Relaxed point defects in HfMoC2 (R3m)

Each is one defect in a periodic cell, named by the atoms that it adds and removes. Nearby atoms may have rearranged, and its site needn't be the most stable one. Unless it was free, the lattice is the bulk crystal's, which may come from another functional.

One interstitial Zn atom (C32Hf16Mo16Zn), relaxed in r2SCAN with the lattice free:
65
Lattice="-6.271 -3.6206 -5.4608 0 -7.2411 5.4608 -6.271 3.6206 5.4608" pbc="T T T"
Zn -6.268 -5.431 -3.807
Mo -6.268 -3.427 -2.515
C -6.268 -7.255 -1.32
C -7.847 -4.52 -1.32
C -4.689 -4.52 -1.32
C -9.386 -1.806 -1.342
C -6.268 -1.751 -1.281
C -3.15 -1.806 -1.342
Hf -7.842 -8.14 0.013
Hf -4.694 -8.14 0.013
Hf -9.401 -5.44 0.013
Hf -6.268 -5.431 -0.025
Hf -3.135 -5.44 0.013
Hf -7.827 -2.714 0.013
Hf -4.709 -2.714 0.013
C -6.268 -9.019 1.522
C -7.835 -6.336 1.533
C -4.701 -6.336 1.533
C -9.375 -3.637 1.522
C -6.268 -3.621 1.533
C -3.161 -3.637 1.522
C -7.834 -0.896 1.529
C -4.702 -0.896 1.529
C -10.873 -0.849 1.486
C -1.663 -0.849 1.486
Mo -7.828 -8.136 2.89
Mo -4.708 -8.136 2.89
Mo -9.391 -5.43 2.89
Mo -6.268 -5.431 2.876
Mo -3.145 -5.43 2.89
Mo -10.803 -2.813 2.946
Mo -1.733 -2.813 2.946
Mo -7.831 -2.728 2.89
Mo -4.705 -2.728 2.89
Mo -9.389 0.008 2.879
Mo -6.268 -0.004 2.885
Mo -3.147 0.008 2.879
C -10.958 -6.324 4.118
C -7.822 -6.329 4.126
C -4.714 -6.329 4.126
C -1.578 -6.324 4.118
C -6.268 -3.637 4.126
C -7.84 -0.923 4.118
C -4.696 -0.923 4.118
C -6.268 1.81 4.114
C -9.351 -3.651 4.18
C -3.185 -3.651 4.18
Hf -9.39 -7.234 5.439
Hf -3.146 -7.234 5.439
Hf -6.268 -1.827 5.439
Hf -7.897 0.869 5.384
Hf -4.639 0.869 5.384
Hf -6.268 -7.227 5.476
Hf -7.823 -4.534 5.476
Hf -4.713 -4.534 5.476
C -6.268 -0.114 6.947
C -9.394 -5.434 6.989
C -6.268 -5.431 7.009
C -3.142 -5.434 6.989
C -7.828 -2.722 6.989
C -4.708 -2.722 6.989
Mo -7.839 -4.524 8.346
Mo -4.697 -4.524 8.346
Mo -6.268 -1.827 8.339
Hf -6.268 -3.55 10.845
